Relaxed structures: Cmce Ba2PdF6(100) on Fm-3m SrS(100)

1 cell of Ba2PdF6(100) on 2 of SrS(100), with [010] along [001]; the film is strained by −1.9% and −1.9% in the plane and +2.2% along its normal. The learned potential PET-MAD placed the film on the substrate, for up to three pairs of terminations. DFT then relaxed up to 6 Å on each side of the interface, with the rest of the substrate held and the rest of the film rigid, and the same atoms of each slab alone.

The interface (12 Ba, 36 F, 6 Pd, 12 S and 12 Sr atoms), relaxed in r2SCAN+rVV10:
78
Lattice="4.2603 4.2603 0 -4.2603 4.2603 0 0 0 56" pbc="T T F"
S 0.004 0.003 6.68
Sr -2.126 2.133 6.726
S 0.004 4.264 6.68
Sr -2.126 6.393 6.726
S -2.127 2.134 9.683
S 2.133 2.134 9.683
Sr -4.255 4.264 9.667
Sr 0.005 4.264 9.667
S 0 0 12.689
Sr -2.13 2.13 12.689
Sr 2.13 2.13 12.689
S 0 4.26 12.689
Sr 0 0 15.702
S -2.13 2.13 15.702
S 2.13 2.13 15.702
Sr 0 4.26 15.702
Sr -2.123 2.127 18.723
S -4.249 4.26 18.706
S 0.006 4.26 18.698
Sr -2.123 6.392 18.723
Sr -4.247 4.259 21.71
Sr -0.005 4.259 21.693
S -2.111 2.118 21.78
S -2.111 6.4 21.78
F 0.245 4.259 24.039
F -3.921 4.258 24.062
Ba 1.528 2.146 25.002
Ba 1.527 6.371 25.003
F -1.788 4.259 26.261
F -0.592 1.437 26.37
F -0.591 7.081 26.372
F 1.054 4.258 26.616
Pd 3.738 4.26 27.746
Pd -0.528 4.258 27.799
F -2.053 4.259 29.049
F -0.467 1.375 29.155
F -0.464 7.148 29.158
F 0.678 4.258 29.361
Ba 1.682 2.128 30.548
Ba 1.681 6.388 30.55
F -0.434 2.144 32.109
F -2.596 4.242 32.111
F 1.697 4.275 32.111
F -0.467 6.371 32.109
Ba -0.447 4.258 33.669
Ba 3.811 4.26 33.671
F -2.572 5.019 35.043
F 0.308 6.39 35.044
F -1.201 2.13 35.05
F 1.679 3.506 35.05
Pd 1.682 2.129 36.464
Pd 1.68 6.392 36.466
F -1.209 2.127 37.886
F 1.677 3.501 37.886
F -2.575 5.012 37.88
F 0.302 6.387 37.881
Ba -0.449 4.258 39.259
Ba 3.812 4.258 39.257
F -0.433 2.145 40.82
F -2.597 4.241 40.818
F 1.696 4.274 40.818
F -0.466 6.372 40.82
Ba 1.681 2.129 42.38
Ba 1.683 6.388 42.378
F -0.451 1.376 43.759
F -1.822 4.26 43.753
F 0.929 4.261 43.759
F -0.442 7.149 43.752
Pd -0.45 4.258 45.155
Pd 3.814 4.259 45.18
F -1.842 4.253 46.541
F 0.938 4.252 46.548
F -0.448 1.397 46.601
F -0.446 7.118 46.6
Ba 1.683 2.123 47.99
Ba 1.682 6.386 47.989
F -2.62 4.254 49.248
F 1.772 4.254 49.24

The strained slab of Cmce Ba2PdF6(100) alone (12 Ba, 36 F and 6 Pd atoms), relaxed in r2SCAN+rVV10:
54
Lattice="4.2603 4.2603 0 -4.2603 4.2603 0 0 0 40.32" pbc="T T F"
F 0.938 4.257 7.457
F -3.425 4.255 7.584
Ba 1.529 2.145 8.637
Ba 1.527 6.367 8.64
F -1.694 4.257 9.884
F -0.571 1.414 9.978
F -0.572 7.101 9.982
F 1.046 4.254 10.28
Pd 3.744 4.259 11.378
Pd -0.519 4.256 11.469
F -2.066 4.257 12.701
F -0.477 1.371 12.792
F -0.476 7.152 12.797
F 0.656 4.256 13.058
Ba 1.676 2.126 14.205
Ba 1.675 6.386 14.207
F -0.44 2.142 15.767
F -2.602 4.239 15.768
F 1.691 4.272 15.768
F -0.473 6.369 15.767
Ba -0.453 4.256 17.327
Ba 3.805 4.257 17.328
F -1.207 2.128 18.708
F 1.673 3.504 18.708
F -2.578 5.016 18.701
F 0.302 6.387 18.702
Pd 1.676 2.127 20.122
Pd 1.674 6.39 20.123
F -1.215 2.124 21.544
F 1.671 3.499 21.544
F -2.581 5.009 21.538
F 0.296 6.385 21.538
Ba -0.455 4.256 22.916
Ba 3.806 4.256 22.915
F -0.439 2.142 24.477
F -2.603 4.239 24.476
F 1.69 4.272 24.476
F -0.472 6.37 24.477
Ba 1.675 2.127 26.037
Ba 1.677 6.386 26.036
F -0.458 1.373 27.417
F -1.828 4.257 27.411
F 0.923 4.258 27.417
F -0.448 7.146 27.41
Pd -0.456 4.255 28.813
Pd 3.807 4.256 28.837
F 0.931 4.25 30.206
F -1.849 4.251 30.199
F -0.454 1.395 30.259
F -0.452 7.115 30.257
Ba 1.677 2.12 31.648
Ba 1.676 6.383 31.647
F -2.626 4.251 32.906
F 1.766 4.251 32.898
